Relaxed structures from a DFT study of SiH3(NiPr2) adsorbed on fluorinated monoclinic HfO2(-111), with 18.3 F per nm²

They can include metastable forms and reference structures, such as a clean host or a free molecule. Learned potentials proposed many of the starting structures, and made any amorphous part.

A slab (C6F48H17Hf36NO48Si), relaxed in r2SCAN+rVV10 with the first 48 atoms held:
157
Lattice="11.8704 0 0 -4.9449 11.0328 0 0 0 32" pbc="T T F"
F 9.338 1.95 5.002
F 3.736 5.632 5
F -1.868 9.308 5
F 0.893 5.012 5.549
F 6.496 1.331 5.55
F 7.156 8.689 5.55
F 2.478 2.905 5.79
F 8.741 6.584 5.793
F 3.136 10.257 5.793
F -0.059 2.375 5.91
F 6.208 6.051 5.912
F 0.603 9.726 5.913
F 7.902 3.656 6.112
F 2.297 7.333 6.113
F -3.308 11.009 6.113
F 10.588 0.273 6.436
F 4.982 3.952 6.436
F -0.624 7.63 6.437
O 4.238 0.622 6.831
Hf 9.644 2.478 6.787
O -1.368 4.301 6.831
Hf 4.039 6.155 6.787
O 4.898 7.978 6.832
Hf -1.566 9.832 6.787
Hf 6.326 0.195 7.047
Hf 0.721 3.875 7.045
Hf 6.986 7.552 7.046
Hf 3.796 2.488 7.232
Hf -1.809 6.166 7.234
Hf 4.457 9.844 7.234
F 8.348 0.873 7.5
F 2.743 4.551 7.499
F -2.862 8.229 7.502
Hf 0.484 0.349 7.714
Hf 6.749 4.027 7.713
Hf 1.143 7.705 7.713
F 1.806 2.053 7.871
O 5.873 2.157 7.941
F 8.072 5.729 7.873
O 0.267 5.835 7.941
F 2.467 9.407 7.875
O 6.533 9.512 7.942
O -0.677 2.062 8.205
O 5.588 5.74 8.205
O -0.017 9.419 8.206
O 8.494 3.226 8.455
O 2.889 6.904 8.455
O -2.716 10.583 8.455
O 3.813 2.919 9.165
O -1.794 6.588 9.181
O 4.473 10.265 9.175
O 6.604 0.204 9.481
O 0.993 3.883 9.482
O 7.272 7.563 9.505
O 0.216 0.246 9.819
O 6.476 3.932 9.816
O 0.869 7.607 9.819
Hf 5.507 1.972 10.085
Hf -0.105 5.655 10.11
Hf 6.151 9.336 10.112
O 4.203 0.422 10.251
Hf -0.296 2.312 10.287
O -1.393 4.095 10.279
Hf 5.982 5.999 10.308
O 4.867 7.778 10.265
Hf 0.372 9.671 10.294
O 9.626 1.686 10.512
Hf 8.525 3.468 10.509
Hf 2.927 7.148 10.513
O -1.581 9.038 10.542
Hf -2.672 10.829 10.497
O 4.038 5.364 10.551
Hf 8.362 0.13 10.727
Hf 2.745 3.809 10.706
Hf -2.845 7.462 10.738
O 1.758 1.852 10.981
O 8.03 5.521 11.001
O 2.427 9.206 10.979
O 7.236 1.901 11.337
O 1.648 5.582 11.334
O -3.962 9.257 11.369
O 4.42 2.846 11.627
O -1.178 6.514 11.677
O 5.115 10.24 11.659
O -0.286 2.501 12.346
O 0.413 9.97 12.333
O 6.044 6.319 12.357
O 2.611 0.039 12.603
O 8.88 3.676 12.589
O 3.288 7.399 12.615
O 2.366 3.613 12.842
F 6.392 3.763 12.912
O -3.214 7.271 12.902
F 0.823 7.436 12.927
O 3.02 10.99 12.86
Hf 1.472 1.764 13.073
Hf 7.753 5.418 13.1
Hf 2.14 9.132 13.062
F 0.16 0.018 13.16
F 5.482 1.245 13.319
F -0.05 4.86 13.32
F 6.148 8.688 13.437
Hf 4.417 3.29 13.566
Hf -3.582 9.261 13.602
Hf 7.513 1.952 13.715
Hf 1.973 5.591 13.731
Hf -1.114 6.957 13.659
Hf 5.043 10.672 13.663
O -1.535 8.861 13.818
O 4.061 5.18 13.878
O 9.563 1.539 13.967
Hf -1.408 3.318 14.024
Hf -0.74 10.698 14.044
Hf 4.875 7.025 14.055
F -2.293 5.386 14.282
F 3.239 1.8 14.368
F 3.844 9.161 14.379
F 0.366 2.215 14.691
F 6.619 5.844 14.702
F 0.986 9.49 14.679
F 8.2 3.487 14.866
F 2.8 7.014 14.946
F -2.844 10.679 14.914
F 5.713 2.906 15.021
F 0.355 6.476 14.985
F 7.333 0.812 15.223
F 1.908 4.41 15.227
F 7.903 8.318 15.202
F 5.98 10.483 15.325
H -1.849 7.216 15.661
F 4.509 0.129 15.852
F -1.19 3.761 15.854
F 5.183 7.507 15.857
H -0.255 8.431 16.908
Si -1.292 7.398 17.105
H 7.479 9.496 17.142
H 7.224 6.732 17.155
H 8.474 5.48 17.33
H -0.784 6.047 17.401
H -1.969 9.894 17.754
C 7.769 6.12 17.873
C -4.068 9.85 18.117
H -4.098 10.942 18.113
N -2.452 7.933 18.203
H 7.06 5.457 18.375
C -2.652 9.381 18.441
C 8.506 6.991 18.885
H 7.082 9.511 18.864
H 7.765 7.603 19.404
H -1.91 5.483 19.452
C -2.634 6.149 19.927
C -2.255 9.755 19.866
H -2.369 10.829 20.02
H -1.218 9.482 20.067
H 8.528 5.528 20.479
H -2.101 6.783 20.637
H -2.893 9.246 20.592

A slab (C6F48H17Hf36NO48Si), relaxed in r2SCAN+rVV10 with the first 48 atoms held:
157
Lattice="11.8704 0 0 -4.9449 11.0328 0 0 0 32" pbc="T T F"
F 9.338 1.95 5.002
F 3.736 5.632 5
F -1.868 9.308 5
F 0.893 5.012 5.549
F 6.496 1.331 5.55
F 7.156 8.689 5.55
F 2.478 2.905 5.79
F 8.741 6.584 5.793
F 3.136 10.257 5.793
F -0.059 2.375 5.91
F 6.208 6.051 5.912
F 0.603 9.726 5.913
F 7.902 3.656 6.112
F 2.297 7.333 6.113
F -3.308 11.009 6.113
F 10.588 0.273 6.436
F 4.982 3.952 6.436
F -0.624 7.63 6.437
O 4.238 0.622 6.831
Hf 9.644 2.478 6.787
O -1.368 4.301 6.831
Hf 4.039 6.155 6.787
O 4.898 7.978 6.832
Hf -1.566 9.832 6.787
Hf 6.326 0.195 7.047
Hf 0.721 3.875 7.045
Hf 6.986 7.552 7.046
Hf 3.796 2.488 7.232
Hf -1.809 6.166 7.234
Hf 4.457 9.844 7.234
F 8.348 0.873 7.5
F 2.743 4.551 7.499
F -2.862 8.229 7.502
Hf 0.484 0.349 7.714
Hf 6.749 4.027 7.713
Hf 1.143 7.705 7.713
F 1.806 2.053 7.871
O 5.873 2.157 7.941
F 8.072 5.729 7.873
O 0.267 5.835 7.941
F 2.467 9.407 7.875
O 6.533 9.512 7.942
O -0.677 2.062 8.205
O 5.588 5.74 8.205
O -0.017 9.419 8.206
O 8.494 3.226 8.455
O 2.889 6.904 8.455
O -2.716 10.583 8.455
O 3.812 2.909 9.174
O -1.791 6.596 9.166
O 4.472 10.266 9.182
O 6.612 0.209 9.506
O 0.999 3.881 9.481
O 7.259 7.561 9.484
O 0.209 0.252 9.82
O 6.481 3.923 9.817
O 0.871 7.609 9.816
Hf 5.49 1.981 10.111
Hf -0.097 5.649 10.086
Hf 6.159 9.333 10.113
O -1.402 4.1 10.248
O 4.206 0.422 10.266
Hf -0.289 2.316 10.293
Hf 5.97 5.989 10.286
O 4.872 7.772 10.28
Hf 0.377 9.677 10.309
O 9.629 1.683 10.541
Hf 8.537 3.473 10.496
O 4.021 5.364 10.511
Hf 2.92 7.146 10.508
Hf -2.678 10.825 10.514
O -1.568 9.041 10.551
Hf 8.365 0.108 10.74
Hf 2.757 3.807 10.727
Hf -2.861 7.485 10.706
O 1.766 1.851 10.979
O 8.023 5.528 10.981
O 2.425 9.2 11
O 1.632 5.579 11.337
O -3.957 9.26 11.336
O 7.247 1.902 11.37
O -1.183 6.523 11.627
O 4.452 2.882 11.658
O 5.088 10.195 11.681
O -0.251 2.611 12.332
O 5.98 6.177 12.345
O 0.44 9.996 12.357
O 2.624 0.042 12.617
O 8.878 3.715 12.598
O 3.277 7.358 12.588
O -3.239 7.288 12.839
F 0.162 0.081 12.931
O 2.358 3.633 12.86
F 0.789 7.441 12.912
O 3.05 10.952 12.904
Hf 1.479 1.777 13.061
Hf 7.738 5.439 13.075
Hf 2.148 9.099 13.099
F 6.422 3.696 13.15
F -0.121 4.92 13.318
F 6.213 8.533 13.314
F 5.486 1.33 13.437
Hf 7.623 1.909 13.603
Hf -1.187 6.968 13.564
Hf 4.382 3.315 13.663
Hf 1.906 5.628 13.719
Hf -3.633 9.268 13.725
Hf 5.155 10.636 13.668
O 9.669 1.506 13.832
O -1.542 8.858 13.873
Hf -1.404 3.342 14.039
O 3.957 5.215 13.964
Hf 4.854 6.995 14.016
Hf -0.73 10.702 14.061
F 3.971 9.069 14.287
F 3.183 1.802 14.38
F -2.362 5.477 14.365
F 0.323 2.133 14.677
F 6.628 5.894 14.69
F 1.02 9.527 14.705
F 8.351 3.342 14.899
F 2.599 7.162 14.866
F -2.808 10.685 14.947
F 0.114 6.58 15.017
F 6.622 10.135 14.985
F 7.235 0.968 15.208
F 1.731 4.486 15.226
F 8.188 8.075 15.217
F 5.326 3.127 15.32
H 4.531 10.904 15.686
F -1.103 3.796 15.85
F 5.072 7.441 15.848
F 4.511 0.138 15.864
H 0.666 0.335 17.143
Si 9.049 0.037 17.169
H 8.825 1.492 17.244
H -0.403 1.752 17.167
H 6.919 8.702 17.209
H 2.907 10.209 17.219
C 0.204 1.086 17.785
H 4.583 8.62 18.061
H 0.994 1.697 18.228
C 6.695 8.516 18.258
N 5.261 10.561 18.288
H 6.662 7.435 18.405
C 5.354 9.13 18.648
C 11.224 0.431 18.867
H 7.512 8.908 18.867
H 9.962 2.161 19.231
H 6.933 10.833 19.473
C 10.596 1.471 19.791
C 5.041 8.914 20.125
H -0.498 2.06 20.282
H 5.066 7.849 20.364
H 4.053 9.303 20.375
H 9.987 0.99 20.558
H 5.777 9.412 20.762

A slab (C6F48H17Hf36NO48Si), relaxed in r2SCAN+rVV10 with the first 48 atoms held:
157
Lattice="11.8704 0 0 -4.9449 11.0328 0 0 0 32" pbc="T T F"
F 9.338 1.95 5.002
F 3.736 5.632 5
F -1.868 9.308 5
F 0.893 5.012 5.549
F 6.496 1.331 5.55
F 7.156 8.689 5.55
F 2.478 2.905 5.79
F 8.741 6.584 5.793
F 3.136 10.257 5.793
F -0.059 2.375 5.91
F 6.208 6.051 5.912
F 0.603 9.726 5.913
F 7.902 3.656 6.112
F 2.297 7.333 6.113
F -3.308 11.009 6.113
F 10.588 0.273 6.436
F 4.982 3.952 6.436
F -0.624 7.63 6.437
O 4.238 0.622 6.831
Hf 9.644 2.478 6.787
O -1.368 4.301 6.831
Hf 4.039 6.155 6.787
O 4.898 7.978 6.832
Hf -1.566 9.832 6.787
Hf 6.326 0.195 7.047
Hf 0.721 3.875 7.045
Hf 6.986 7.552 7.046
Hf 3.796 2.488 7.232
Hf -1.809 6.166 7.234
Hf 4.457 9.844 7.234
F 8.348 0.873 7.5
F 2.743 4.551 7.499
F -2.862 8.229 7.502
Hf 0.484 0.349 7.714
Hf 6.749 4.027 7.713
Hf 1.143 7.705 7.713
F 1.806 2.053 7.871
O 5.873 2.157 7.941
F 8.072 5.729 7.873
O 0.267 5.835 7.941
F 2.467 9.407 7.875
O 6.533 9.512 7.942
O -0.677 2.062 8.205
O 5.588 5.74 8.205
O -0.017 9.419 8.206
O 8.494 3.226 8.455
O 2.889 6.904 8.455
O -2.716 10.583 8.455
O 3.812 2.908 9.174
O -1.792 6.598 9.165
O 4.47 10.267 9.183
O 6.613 0.208 9.508
O 0.998 3.88 9.48
O 7.257 7.56 9.482
O 0.209 0.253 9.819
O 6.482 3.923 9.817
O 0.872 7.61 9.816
Hf 5.49 1.981 10.113
Hf -0.099 5.649 10.085
Hf 6.159 9.334 10.113
O -1.402 4.099 10.249
O 4.207 0.422 10.266
Hf -0.288 2.315 10.293
Hf 5.97 5.988 10.284
O 4.872 7.772 10.282
Hf 0.377 9.678 10.31
O 9.629 1.682 10.542
Hf 8.538 3.472 10.495
O 4.021 5.363 10.508
Hf 2.919 7.144 10.507
Hf -2.679 10.826 10.515
O -1.566 9.042 10.552
Hf 8.365 0.106 10.743
Hf 2.757 3.805 10.728
Hf -2.862 7.489 10.706
O 1.765 1.85 10.981
O 8.025 5.529 10.979
O 2.425 9.199 11.005
O 1.631 5.577 11.334
O -3.957 9.262 11.33
O 7.247 1.901 11.372
O -1.187 6.524 11.624
O 4.457 2.886 11.659
O 5.088 10.196 11.683
O -0.25 2.61 12.334
O 5.982 6.173 12.343
O 0.44 9.998 12.359
O 2.629 0.047 12.617
O 8.878 3.711 12.597
O 3.272 7.345 12.583
O -3.24 7.293 12.842
F 0.165 0.077 12.936
O 2.359 3.632 12.86
F 0.783 7.445 12.901
O 3.049 10.95 12.917
Hf 1.479 1.776 13.066
Hf 7.743 5.438 13.072
Hf 2.147 9.092 13.101
F 6.426 3.694 13.172
F -0.12 4.924 13.307
F 6.226 8.535 13.317
F 5.487 1.335 13.443
Hf 7.632 1.91 13.604
Hf -1.188 6.972 13.561
Hf 4.38 3.317 13.667
Hf 1.904 5.633 13.713
Hf -3.635 9.268 13.745
Hf 5.156 10.637 13.67
O 9.673 1.505 13.843
O -1.544 8.86 13.883
Hf -1.396 3.344 14.037
O 3.954 5.217 13.965
Hf 4.862 6.989 14.006
Hf -0.73 10.706 14.059
F 3.988 9.046 14.257
F 3.182 1.804 14.383
F -2.364 5.483 14.358
F 0.32 2.129 14.684
F 6.636 5.894 14.687
F 1.017 9.534 14.703
F 8.375 3.348 14.901
F 2.578 7.182 14.852
F 0.114 6.582 15.011
F 6.61 10.151 14.998
F -2.808 10.694 14.95
F 7.226 1.012 15.226
F 1.735 4.492 15.222
F 8.177 8.085 15.237
F 5.297 3.137 15.34
H 4.412 10.918 15.663
F -1.068 3.853 15.828
F 5.066 7.421 15.84
F 4.52 0.147 15.865
H 2.835 9.521 16.718
H 7.654 2.77 17.143
Si 4.017 10.335 17.057
H 5.224 9.565 17.403
H 6.638 0.518 17.554
H 10.486 2.344 17.62
H 11.315 0.782 17.764
H 6.119 2.826 18.005
C 7.16 2.51 18.078
N 8.597 0.469 18.216
C 7.225 1.008 18.336
C 10.811 1.578 18.323
H 7.622 3.082 18.886
H -0.317 2.021 18.99
C 9.631 1.025 19.114
H 9.163 1.861 19.639
C 6.607 0.646 19.683
H 5.576 1.002 19.727
H 5.653 10.201 19.688
H 1.662 10.599 19.834
C 10.08 0.006 20.159
H 7.153 1.111 20.507
H 4.282 10.645 20.711
H 10.77 0.468 20.868

A slab (C6F48H17Hf36NO48Si), relaxed in r2SCAN+rVV10 with the first 48 atoms held:
157
Lattice="11.8704 0 0 -4.9449 11.0328 0 0 0 32" pbc="T T F"
F 9.338 1.95 5.002
F 3.736 5.632 5
F -1.868 9.308 5
F 0.893 5.012 5.549
F 6.496 1.331 5.55
F 7.156 8.689 5.55
F 2.478 2.905 5.79
F 8.741 6.584 5.793
F 3.136 10.257 5.793
F -0.059 2.375 5.91
F 6.208 6.051 5.912
F 0.603 9.726 5.913
F 7.902 3.656 6.112
F 2.297 7.333 6.113
F -3.308 11.009 6.113
F 10.588 0.273 6.436
F 4.982 3.952 6.436
F -0.624 7.63 6.437
O 4.238 0.622 6.831
Hf 9.644 2.478 6.787
O -1.368 4.301 6.831
Hf 4.039 6.155 6.787
O 4.898 7.978 6.832
Hf -1.566 9.832 6.787
Hf 6.326 0.195 7.047
Hf 0.721 3.875 7.045
Hf 6.986 7.552 7.046
Hf 3.796 2.488 7.232
Hf -1.809 6.166 7.234
Hf 4.457 9.844 7.234
F 8.348 0.873 7.5
F 2.743 4.551 7.499
F -2.862 8.229 7.502
Hf 0.484 0.349 7.714
Hf 6.749 4.027 7.713
Hf 1.143 7.705 7.713
F 1.806 2.053 7.871
O 5.873 2.157 7.941
F 8.072 5.729 7.873
O 0.267 5.835 7.941
F 2.467 9.407 7.875
O 6.533 9.512 7.942
O -0.677 2.062 8.205
O 5.588 5.74 8.205
O -0.017 9.419 8.206
O 8.494 3.226 8.455
O 2.889 6.904 8.455
O -2.716 10.583 8.455
O 3.812 2.909 9.173
O -1.793 6.597 9.166
O 4.471 10.267 9.182
O 6.612 0.208 9.506
O 0.998 3.88 9.48
O 7.258 7.559 9.484
O 0.209 0.252 9.82
O 6.482 3.924 9.817
O 0.871 7.61 9.816
Hf 5.49 1.981 10.111
Hf -0.099 5.649 10.085
Hf 6.159 9.333 10.113
O 4.206 0.422 10.265
Hf -0.289 2.315 10.294
O -1.402 4.1 10.25
Hf 5.97 5.988 10.286
O 4.872 7.772 10.282
Hf 0.376 9.678 10.309
O 9.628 1.683 10.543
Hf 8.537 3.473 10.495
O 4.021 5.363 10.51
Hf 2.919 7.144 10.508
Hf -2.679 10.825 10.515
O -1.567 9.041 10.551
Hf 8.366 0.107 10.74
Hf 2.756 3.806 10.726
Hf -2.862 7.487 10.708
O 1.766 1.85 10.979
O 8.024 5.529 10.983
O 2.425 9.199 11.003
O 1.63 5.577 11.334
O -3.956 9.261 11.332
O 7.247 1.902 11.369
O -1.185 6.524 11.627
O 4.455 2.885 11.656
O 5.087 10.194 11.679
O -0.25 2.611 12.334
O 5.983 6.177 12.346
O 0.438 9.996 12.358
O 2.63 0.046 12.617
O 8.879 3.711 12.599
O 3.268 7.344 12.586
O -3.24 7.291 12.846
F 0.165 0.079 12.933
O 2.359 3.633 12.859
F 0.785 7.443 12.909
O 3.05 10.952 12.91
Hf 1.48 1.776 13.062
Hf 7.741 5.438 13.076
Hf 2.147 9.095 13.097
F 6.423 3.695 13.164
F -0.12 4.922 13.317
F 6.222 8.538 13.32
F 5.485 1.334 13.436
Hf 7.632 1.911 13.597
Hf -1.187 6.971 13.564
Hf 4.379 3.315 13.663
Hf 1.908 5.632 13.714
Hf -3.635 9.268 13.746
Hf 5.154 10.635 13.666
O 9.675 1.507 13.843
O -1.544 8.86 13.885
Hf -1.399 3.344 14.043
O 3.957 5.215 13.966
Hf 4.859 6.992 14.015
Hf -0.729 10.705 14.059
F 3.98 9.046 14.256
F 3.181 1.804 14.383
F -2.36 5.479 14.365
F 0.326 2.136 14.682
F 6.632 5.891 14.691
F 1.024 9.536 14.704
F 8.361 3.349 14.9
F 2.592 7.167 14.865
F 0.111 6.583 15.018
F 6.611 10.156 14.996
F -2.808 10.694 14.951
F 7.219 1.01 15.214
F 1.732 4.49 15.223
F 8.175 8.085 15.238
F 5.299 3.133 15.334
H 4.402 10.899 15.618
F 5.081 7.449 15.842
F 4.521 0.147 15.865
F -1.098 3.807 15.852
H 11.102 1.226 16.884
H 2.888 9.665 16.947
Si 4.09 10.508 17.094
H 7.302 3.017 17.17
H 6.7 0.637 17.472
H 5.295 9.745 17.46
N 8.688 0.827 18.048
C 11.093 1.417 17.961
H 9.456 2.769 18.015
H -0.086 2.241 18.134
C 6.935 2.627 18.119
H 5.852 2.759 18.131
C 7.248 1.146 18.268
H 11.478 0.534 18.474
C 9.71 1.804 18.47
H 7.352 3.226 18.931
C 6.731 0.576 19.588
H 5.649 0.715 19.648
H 1.993 10.539 19.65
C 9.762 1.981 19.986
H 10.57 2.667 20.249
H 8.837 2.393 20.386
H 9.95 1.021 20.472
H 7.182 1.061 20.454

A slab (C6F48H17Hf36NO48Si), relaxed in r2SCAN+rVV10 with the first 48 atoms held:
157
Lattice="11.8704 0 0 -4.9449 11.0328 0 0 0 32" pbc="T T F"
F 9.338 1.95 5.002
F 3.736 5.632 5
F -1.868 9.308 5
F 0.893 5.012 5.549
F 6.496 1.331 5.55
F 7.156 8.689 5.55
F 2.478 2.905 5.79
F 8.741 6.584 5.793
F 3.136 10.257 5.793
F -0.059 2.375 5.91
F 6.208 6.051 5.912
F 0.603 9.726 5.913
F 7.902 3.656 6.112
F 2.297 7.333 6.113
F -3.308 11.009 6.113
F 10.588 0.273 6.436
F 4.982 3.952 6.436
F -0.624 7.63 6.437
O 4.238 0.622 6.831
Hf 9.644 2.478 6.787
O -1.368 4.301 6.831
Hf 4.039 6.155 6.787
O 4.898 7.978 6.832
Hf -1.566 9.832 6.787
Hf 6.326 0.195 7.047
Hf 0.721 3.875 7.045
Hf 6.986 7.552 7.046
Hf 3.796 2.488 7.232
Hf -1.809 6.166 7.234
Hf 4.457 9.844 7.234
F 8.348 0.873 7.5
F 2.743 4.551 7.499
F -2.862 8.229 7.502
Hf 0.484 0.349 7.714
Hf 6.749 4.027 7.713
Hf 1.143 7.705 7.713
F 1.806 2.053 7.871
O 5.873 2.157 7.941
F 8.072 5.729 7.873
O 0.267 5.835 7.941
F 2.467 9.407 7.875
O 6.533 9.512 7.942
O -0.677 2.062 8.205
O 5.588 5.74 8.205
O -0.017 9.419 8.206
O 8.494 3.226 8.455
O 2.889 6.904 8.455
O -2.716 10.583 8.455
O 3.811 2.913 9.17
O -1.795 6.59 9.172
O 4.472 10.269 9.172
O 6.601 0.202 9.478
O 0.996 3.88 9.479
O 7.261 7.556 9.48
O 0.21 0.25 9.816
O 6.476 3.929 9.816
O 0.871 7.606 9.815
Hf 5.505 1.971 10.086
Hf -0.103 5.65 10.089
Hf 6.164 9.327 10.09
O 4.211 0.419 10.269
Hf -0.293 2.31 10.298
O -1.394 4.097 10.269
Hf 5.973 5.988 10.3
O 4.87 7.774 10.268
Hf 0.367 9.665 10.296
O 9.632 1.684 10.536
Hf 8.53 3.471 10.514
O 4.025 5.361 10.537
Hf 2.926 7.148 10.513
O -1.58 9.039 10.534
Hf -2.681 10.825 10.514
Hf 8.344 0.13 10.715
Hf 2.736 3.806 10.713
Hf -2.869 7.486 10.719
O 1.76 1.85 10.987
O 8.026 5.528 10.991
O 2.42 9.207 10.987
O 7.245 1.902 11.331
O 1.639 5.58 11.336
O -3.967 9.257 11.332
O 4.43 2.861 11.635
O -1.174 6.544 11.639
O 5.092 10.218 11.64
O -0.262 2.55 12.354
O 6.005 6.235 12.355
O 0.394 9.901 12.352
O 2.653 0.049 12.605
O 8.918 3.725 12.605
O 3.311 7.407 12.607
F 0.171 0.047 12.942
O 2.366 3.615 12.851
F 6.434 3.732 12.923
O -3.24 7.298 12.861
F 0.831 7.405 12.94
O 3.027 10.975 12.855
Hf 1.49 1.755 13.089
Hf 7.755 5.433 13.09
Hf 2.151 9.113 13.085
F 5.496 1.208 13.302
F -0.115 4.895 13.31
F 6.153 8.57 13.319
Hf 4.446 3.283 13.567
Hf -1.162 6.961 13.577
Hf 5.104 10.637 13.577
Hf 1.916 5.577 13.745
Hf 7.52 1.899 13.757
Hf -3.694 9.252 13.773
O 4.001 5.15 13.944
O 9.61 1.474 13.968
Hf -1.41 3.299 14.038
Hf 4.853 6.974 14.041
O -1.604 8.83 13.973
Hf -0.75 10.653 14.03
F 3.256 1.827 14.374
F -2.355 5.505 14.381
F 3.906 9.184 14.381
F 0.336 2.119 14.694
F 6.595 5.787 14.695
F 0.998 9.477 14.692
F 8.317 3.39 14.9
F 2.718 7.048 14.911
F -2.893 10.745 14.909
F 5.806 2.846 14.985
F 0.167 6.544 15.013
F 6.436 10.217 15.015
F 7.362 0.747 15.25
F 1.727 4.425 15.23
F 8.015 8.102 15.261
F 4.522 0.16 15.811
F -1.097 3.822 15.823
F 5.183 7.518 15.816
H 4.766 4.265 16.659
H 3.298 2.069 17.089
H 3.336 5.229 17.085
H 5.371 2.192 17.273
H 7.839 2.272 17.422
H 1.952 3.146 17.485
C 4.213 4.719 17.489
H 7.134 3.873 17.709
C 2.828 2.639 17.895
H 4.866 5.464 17.944
H 6.555 0.185 18.019
C 7.215 2.857 18.101
C 5.838 2.213 18.259
C 3.8 3.648 18.504
C 5.954 0.764 18.724
H 2.499 1.926 18.652
H 4.966 0.308 18.793
H 7.736 2.905 19.062
N 4.949 2.993 19.137
H 3.263 4.163 19.31
H 6.428 0.707 19.706
Si 5.441 3.549 20.686
H 6.151 4.864 20.692
H 6.358 2.559 21.301
H 4.225 3.713 21.522

The free adsorbate (C6H17NSi), relaxed in r2SCAN+rVV10:
25
C6H17NSi
Si 1.48 -0.486 -1.595
H 0.845 -0.468 -2.948
H 1.949 -1.875 -1.363
H 2.64 0.439 -1.65
C 0.487 1.838 1.379
C 0.257 1.446 -0.079
C -1.106 1.927 -0.579
N 0.471 0.01 -0.299
C -0.433 -0.916 0.4
C -1.251 -1.765 -0.571
C 0.324 -1.789 1.397
H -0.244 1.365 2.039
H 1.484 1.536 1.703
H 0.391 2.918 1.505
H 1.022 1.958 -0.674
H -1.921 1.471 -0.012
H -1.242 1.674 -1.632
H -1.197 3.009 -0.47
H -1.139 -0.301 0.967
H -0.601 -2.42 -1.159
H -1.812 -1.135 -1.263
H -1.955 -2.403 -0.033
H 0.873 -1.171 2.107
H -0.363 -2.433 1.952
H 1.041 -2.428 0.879
